Relaxed crystal structures

K2CoCl4 (P21/m), relaxed in r2SCAN:
{"group": "P2_1/m", "cell": {"a": 6.965, "b": 7.005, "c": 8.676, "beta": 108.82}, "sites": [["K", "2e", 0.71, 0.25, 0.5486], ["K", "2e", 0.7793, 0.25, 0.072], ["Co", "2e", 0.2752, 0.25, 0.7041], ["Cl", "2e", 0.0781, 0.25, 0.8653], ["Cl", "2e", 0.1005, 0.25, 0.4349], ["Cl", "4f", 0.4921, 1.0007, 0.763]]}

K2CoI4 (P21/m), relaxed in r2SCAN:
{"group": "P2_1/m", "cell": {"a": 7.822, "b": 8.121, "c": 9.651, "beta": 108.17}, "sites": [["K", "2e", 0.7199, 0.25, 0.5523], ["K", "2e", 0.7625, 0.25, 0.0683], ["Co", "2e", 0.2804, 0.25, 0.7004], ["I", "2e", 0.0851, 0.25, 0.8739], ["I", "2e", 0.0998, 0.25, 0.4251], ["I", "4f", 0.4976, 1, 0.7592]]}

K2CoI4 (I-42m), relaxed in r2SCAN:
{"group": "I-42m", "cell": {"a": 8.376, "c": 8.348}, "sites": [["K", "4c", 0, 0.5, 0], ["Co", "2a", 0, 0, 0], ["I", "8i", 0.1741, 0.1741, 0.192]]}

K2CoI4 (P-421c), relaxed in r2SCAN:
{"group": "P-42_1c", "cell": {"a": 8.196, "c": 10.057}, "sites": [["K", "4d", 0, 0.5, 0.1047], ["Co", "2a", 0, 0, 0], ["I", "8e", 0.7752, 0.1398, 0.1432]]}

Tl2CoI4 (P21), relaxed in r2SCAN:
{"group": "P2_1", "cell": {"a": 7.798, "b": 8.15, "c": 9.422, "beta": 107.87}, "sites": [["Tl", "2a", 0.7286, 0.265, 0.5538], ["Tl", "2a", 0.7538, 0.2766, 0.0662], ["Co", "2a", 0.2834, 0.2175, 0.7012], ["I", "2a", 0.0854, 0.1914, 0.8766], ["I", "2a", 0.0978, 0.1835, 0.4231], ["I", "2a", 0.5266, 0.9878, 0.7691], ["I", "2a", 0.4695, 0.4856, 0.7522]]}

K2CoI4 (I-42m), relaxed in r2SCAN:
{"group": "I-42m", "cell": {"a": 8.508, "c": 11.272}, "sites": [["K", "4d", 0, 0.5, 0.25], ["Co", "2a", 0, 0, 0], ["I", "8i", 0.1854, 0.1854, 0.1186]]}

Na2CoI4 (I-42m), relaxed in r2SCAN:
{"group": "I-42m", "cell": {"a": 7.473, "c": 11.274}, "sites": [["Na", "4d", 0, 0.5, 0.25], ["Co", "2a", 0, 0, 0], ["I", "8i", 0.2133, 0.2133, 0.1151]]}

Tl2CoI4 (I-42m), relaxed in r2SCAN:
{"group": "I-42m", "cell": {"a": 8.417, "c": 7.781}, "sites": [["Tl", "4c", 0, 0.5, 0], ["Co", "2a", 0, 0, 0], ["I", "8i", 0.1721, 0.1721, 0.2067]]}

K2CoBr4 (P21/m), relaxed in r2SCAN:
{"group": "P2_1/m", "cell": {"a": 7.293, "b": 7.427, "c": 9.086, "beta": 108.51}, "sites": [["K", "2e", 0.715, 0.25, 0.5501], ["K", "2e", 0.7722, 0.25, 0.0707], ["Co", "2e", 0.2785, 0.25, 0.7025], ["Br", "2e", 0.0811, 0.25, 0.8692], ["Br", "2e", 0.1018, 0.25, 0.4302], ["Br", "4f", 0.4969, -0.0011, 0.7621]]}
